Relaxed structures from a DFT study of these cases:
- B in place of one Si atom in the top plane of the Si-terminated C54-TiSi2(111) surface; axes a < b < c
- B in place of one Si atom 0.6 Å below the Si-terminated C54-TiSi2(111) surface; axes a < b < c
- B in place of one Si atom 3.1 Å below the Si-terminated C54-TiSi2(111) surface; axes a < b < c
- B in place of one Si atom 4.4 Å below the Si-terminated C54-TiSi2(111) surface; axes a < b < c

They can include metastable forms, forms that only their symmetry keeps from distorting, and reference structures, such as a clean host or a free molecule. Many lattices were held, and may come from another functional. Learned potentials proposed many of the starting structures, and made any amorphous part.

A slab (1 B, 35 Si and 18 Ti atoms), relaxed in rev-vdW-DF2 with the first 15 atoms held:
54
Lattice="7.6399 0 0 -3.5942 8.9087 0 0 0 24.4" pbc="T T F"
Si 1.923 2.756 5.5
Si -1.822 5.725 5.5
Si 2.073 8.695 5.5
Si 4.988 2.775 6.434
Si 1.243 5.744 6.434
Si -2.502 8.714 6.434
Ti 3.425 0.784 6.756
Ti -0.319 3.754 6.756
Ti 3.576 6.724 6.756
Ti 6.49 0.804 7.689
Ti 2.746 3.773 7.689
Ti -0.999 6.743 7.689
Si 1.183 1.783 8.011
Si 5.079 4.752 8.011
Si 1.334 7.722 8.011
Si 4.262 1.838 8.925
Si 0.515 4.801 8.924
Si 4.406 7.768 8.926
Si -1.098 2.86 9.221
Si 2.795 5.824 9.221
Si -0.955 8.802 9.199
Si 1.946 2.863 10.142
Si -1.79 5.805 10.137
Si 2.099 8.794 10.136
Ti 0.388 0.869 10.499
Ti 4.287 3.833 10.525
Ti 0.542 6.8 10.503
Ti 3.438 0.917 11.396
Ti -0.307 3.879 11.438
Ti 3.579 6.845 11.43
Si 5.79 1.837 11.723
Si 2.04 4.808 11.739
Si -1.72 7.773 11.657
Si 1.232 1.932 12.702
Si 5.136 4.899 12.739
Si 1.399 7.852 12.692
Si 3.514 2.917 13.025
Si -0.221 5.92 13.012
Si 3.667 8.885 13.001
Si -0.905 8.884 13.598
Si -1.071 2.965 13.754
Si 2.856 5.925 13.769
Ti 4.999 0.948 14.353
Ti 1.294 3.925 14.39
Ti -2.426 6.948 14.388
Ti 0.57 0.964 15.149
Ti 4.371 3.986 15.166
Ti 0.559 7.07 15.163
B 2.73 0.005 15.546
Si -0.932 5.076 15.521
Si 2.94 8.047 15.493
Si 2.861 2.025 15.595
Si -1.054 2.725 16.103
Si 2.744 5.728 16.123

A slab (1 B, 35 Si and 18 Ti atoms), relaxed in rev-vdW-DF2 with the first 15 atoms held:
54
Lattice="7.6399 0 0 -3.5942 8.9087 0 0 0 24.4" pbc="T T F"
Si 1.923 2.756 5.5
Si -1.822 5.725 5.5
Si 2.073 8.695 5.5
Si 4.988 2.775 6.434
Si 1.243 5.744 6.434
Si -2.502 8.714 6.434
Ti 3.425 0.784 6.756
Ti -0.319 3.754 6.756
Ti 3.576 6.724 6.756
Ti 6.49 0.804 7.689
Ti 2.746 3.773 7.689
Ti -0.999 6.743 7.689
Si 1.183 1.783 8.011
Si 5.079 4.752 8.011
Si 1.334 7.722 8.011
Si 4.258 1.834 8.927
Si 0.514 4.8 8.924
Si 4.412 7.769 8.926
Si -1.101 2.864 9.218
Si 2.791 5.831 9.209
Si -0.951 8.801 9.214
Si 1.948 2.852 10.14
Si -1.795 5.827 10.139
Si 2.098 8.795 10.128
Ti 0.389 0.864 10.505
Ti 4.284 3.837 10.507
Ti 0.541 6.805 10.502
Ti 3.433 0.918 11.429
Ti -0.309 3.881 11.439
Ti 3.59 6.84 11.418
Si 5.784 1.836 11.713
Si 2.032 4.813 11.69
Si -1.701 7.778 11.712
Si 1.238 1.906 12.715
Si 5.148 4.902 12.703
Si 1.396 7.863 12.681
Si 3.512 2.951 13.013
Si -0.214 5.928 13.02
Si 3.668 8.87 12.97
Si -1.085 2.959 13.734
Si 2.826 5.876 13.745
Si -0.893 8.902 13.734
Ti 1.248 3.923 14.334
Ti -2.48 6.943 14.319
Ti 5.049 0.953 14.373
B 2.918 8.102 14.982
Ti 0.769 7.04 15.147
Ti 0.418 0.93 15.162
Ti 4.361 4.101 15.158
Si 2.78 2.152 15.502
Si -0.888 5.153 15.521
Si 3.137 6.357 16.047
Si -1.106 2.804 16.078
Si -0.944 8.704 16.089

A slab (1 B, 35 Si and 18 Ti atoms), relaxed in rev-vdW-DF2 with the first 15 atoms held:
54
Lattice="7.6399 0 0 -3.5942 8.9087 0 0 0 24.4" pbc="T T F"
Si 1.923 2.756 5.5
Si -1.822 5.725 5.5
Si 2.073 8.695 5.5
Si 4.988 2.775 6.434
Si 1.243 5.744 6.434
Si -2.502 8.714 6.434
Ti 3.425 0.784 6.756
Ti -0.319 3.754 6.756
Ti 3.576 6.724 6.756
Ti 6.49 0.804 7.689
Ti 2.746 3.773 7.689
Ti -0.999 6.743 7.689
Si 1.183 1.783 8.011
Si 5.079 4.752 8.011
Si 1.334 7.722 8.011
Si 4.251 1.838 8.924
Si 0.517 4.791 8.929
Si 4.412 7.756 8.928
Si -1.115 2.867 9.199
Si 2.794 5.828 9.24
Si -0.955 8.803 9.204
Si 1.932 2.905 10.149
Si -1.804 5.828 10.143
Si 2.097 8.78 10.129
Ti 0.386 0.875 10.466
Ti 4.277 3.844 10.507
Ti 0.542 6.787 10.499
Ti 3.448 0.9 11.418
Ti -0.316 3.884 11.414
Ti 3.584 6.823 11.488
Si 5.78 1.841 11.677
Si -1.7 7.774 11.708
Si 2.024 4.844 11.847
Si 1.296 1.975 12.65
Si 5.117 4.886 12.716
Si 1.238 7.84 12.661
Si 7.38 0.153 12.762
Si 3.534 2.921 12.996
Si -0.24 5.874 13.025
Si -1.094 2.944 13.708
Si -0.915 8.904 13.741
B 2.841 7.842 14.018
Si 2.862 5.763 14.195
Ti 5.028 0.955 14.327
Ti 1.206 3.878 14.324
Ti -2.496 6.936 14.281
Ti 0.372 0.833 15.085
Ti 4.401 3.895 15.134
Ti 0.684 6.983 15.135
Si 2.718 2.044 15.476
Si -0.954 5.08 15.502
Si -1.079 2.686 16.05
Si 2.858 7.975 16.083
Si -1.017 8.594 16.092

A slab (1 B, 35 Si and 18 Ti atoms), relaxed in rev-vdW-DF2 with the first 15 atoms held:
54
Lattice="7.6399 0 0 -3.5942 8.9087 0 0 0 24.4" pbc="T T F"
Si 1.923 2.756 5.5
Si -1.822 5.725 5.5
Si 2.073 8.695 5.5
Si 4.988 2.775 6.434
Si 1.243 5.744 6.434
Si -2.502 8.714 6.434
Ti 3.425 0.784 6.756
Ti -0.319 3.754 6.756
Ti 3.576 6.724 6.756
Ti 6.49 0.804 7.689
Ti 2.746 3.773 7.689
Ti -0.999 6.743 7.689
Si 1.183 1.783 8.011
Si 5.079 4.752 8.011
Si 1.334 7.722 8.011
Si 4.261 1.823 8.919
Si 0.515 4.8 8.922
Si 4.401 7.764 8.925
Si -1.115 2.858 9.206
Si 2.8 5.825 9.234
Si -0.958 8.793 9.21
Si 1.946 2.863 10.141
Si -1.816 5.827 10.149
Si 2.127 8.772 10.163
Ti 0.397 0.874 10.47
Ti 4.288 3.821 10.51
Ti 0.516 6.802 10.493
Ti 3.433 0.91 11.407
Ti -0.325 3.871 11.415
Ti 3.556 6.876 11.477
Si 5.778 1.81 11.697
Si 2.024 4.831 11.724
Si -1.771 7.812 11.722
Si 1.315 7.925 12.608
Si 1.248 1.903 12.704
Si 5.132 4.879 12.703
Si 3.487 2.927 12.992
Si -0.228 5.909 12.977
Si -1.024 2.814 13.688
B 3.055 8.017 13.661
Si -0.97 8.885 13.723
Si 2.846 5.847 13.784
Ti -2.52 6.896 14.334
Ti 4.989 0.904 14.378
Ti 1.239 3.94 14.357
Ti 0.415 0.916 14.982
Ti 0.64 6.965 15.116
Ti 4.356 3.971 15.151
Si 2.738 2.053 15.433
Si -0.972 5.08 15.462
Si 2.914 8.044 15.748
Si -1.084 2.726 16.035
Si -1.029 8.632 16.077
Si 2.712 5.618 16.15

A slab (1 B, 35 Si and 18 Ti atoms), relaxed in rev-vdW-DF2 with the first 15 atoms held:
54
Lattice="7.6399 0 0 -3.5942 8.9087 0 0 0 24.4" pbc="T T F"
Si 1.923 2.756 5.5
Si -1.822 5.725 5.5
Si 2.073 8.695 5.5
Si 4.988 2.775 6.434
Si 1.243 5.744 6.434
Si -2.502 8.714 6.434
Ti 3.425 0.784 6.756
Ti -0.319 3.754 6.756
Ti 3.576 6.724 6.756
Ti 6.49 0.804 7.689
Ti 2.746 3.773 7.689
Ti -0.999 6.743 7.689
Si 1.183 1.783 8.011
Si 5.079 4.752 8.011
Si 1.334 7.722 8.011
Si 4.262 1.824 8.926
Si 0.524 4.804 8.922
Si 4.422 7.78 8.922
Si -1.101 2.851 9.217
Si 2.817 5.851 9.222
Si -0.945 8.803 9.199
Si 1.946 2.852 10.128
Si -1.802 5.792 10.104
Si 2.121 8.81 10.175
Ti 0.418 0.843 10.531
Ti 4.278 3.823 10.507
Ti 0.549 6.818 10.507
Ti 3.424 0.919 11.421
Ti -0.321 3.885 11.414
Ti 3.604 6.917 11.453
Si -1.637 7.687 11.608
Si 5.791 1.797 11.747
Si 2.019 4.856 11.651
Si 1.183 2.044 12.649
Si 5.167 4.873 12.683
Si 1.365 7.918 12.7
B 0.857 0.014 12.813
Si 3.483 2.947 12.97
Si -0.206 5.942 12.974
Si -1.079 2.93 13.725
Si 2.923 5.764 13.697
Si -0.863 8.878 13.828
Ti 1.226 3.946 14.344
Ti -2.466 6.91 14.293
Ti 4.926 1.074 14.368
Si 2.874 8.003 14.774
Ti 0.438 0.987 15.001
Ti 4.335 3.991 15.121
Ti 0.52 6.955 15.164
Si 2.703 2.084 15.445
Si -0.999 5.048 15.522
Si 6.472 2.697 16.067
Si 2.701 5.82 16.056
Si -1.125 8.646 16.173

A slab (1 B, 35 Si and 18 Ti atoms), relaxed in rev-vdW-DF2 with the first 15 atoms held:
54
Lattice="7.6399 0 0 -3.5942 8.9087 0 0 0 24.4" pbc="T T F"
Si 1.923 2.756 5.5
Si -1.822 5.725 5.5
Si 2.073 8.695 5.5
Si 4.988 2.775 6.434
Si 1.243 5.744 6.434
Si -2.502 8.714 6.434
Ti 3.425 0.784 6.756
Ti -0.319 3.754 6.756
Ti 3.576 6.724 6.756
Ti 6.49 0.804 7.689
Ti 2.746 3.773 7.689
Ti -0.999 6.743 7.689
Si 1.183 1.783 8.011
Si 5.079 4.752 8.011
Si 1.334 7.722 8.011
Si 4.248 1.838 8.933
Si 0.5 4.79 8.905
Si 4.399 7.755 8.933
Si -1.105 2.863 9.218
Si 2.76 5.787 9.234
Si -0.961 8.803 9.216
Si -1.786 5.819 10.134
Si 2.095 8.784 10.14
Si 1.938 2.973 10.251
Ti 0.396 0.883 10.491
Ti 4.272 3.854 10.492
Ti 0.559 6.764 10.514
Ti 3.428 0.908 11.42
Ti -0.246 3.905 11.415
Ti 3.554 6.789 11.397
B 2.064 4.875 11.475
Si 5.785 1.852 11.694
Si -1.727 7.773 11.696
Si 1.224 1.916 12.699
Si 5.164 4.864 12.668
Si 1.396 7.84 12.702
Si 3.456 2.964 12.936
Si -0.189 5.881 12.987
Si 3.65 8.857 12.957
Si 2.75 5.645 13.457
Si -1.073 2.936 13.724
Si -0.93 8.846 13.744
Ti 4.996 0.966 14.308
Ti -2.561 6.864 14.297
Ti 1.233 3.879 14.42
Ti 0.458 1.015 15.124
Ti 4.359 3.942 15.086
Ti 0.606 6.945 15.134
Si 2.787 2.04 15.456
Si -1.006 5.07 15.454
Si 2.91 8.067 15.454
Si 2.796 5.748 15.875
Si 6.494 2.73 16.085
Si -1.046 8.613 16.105
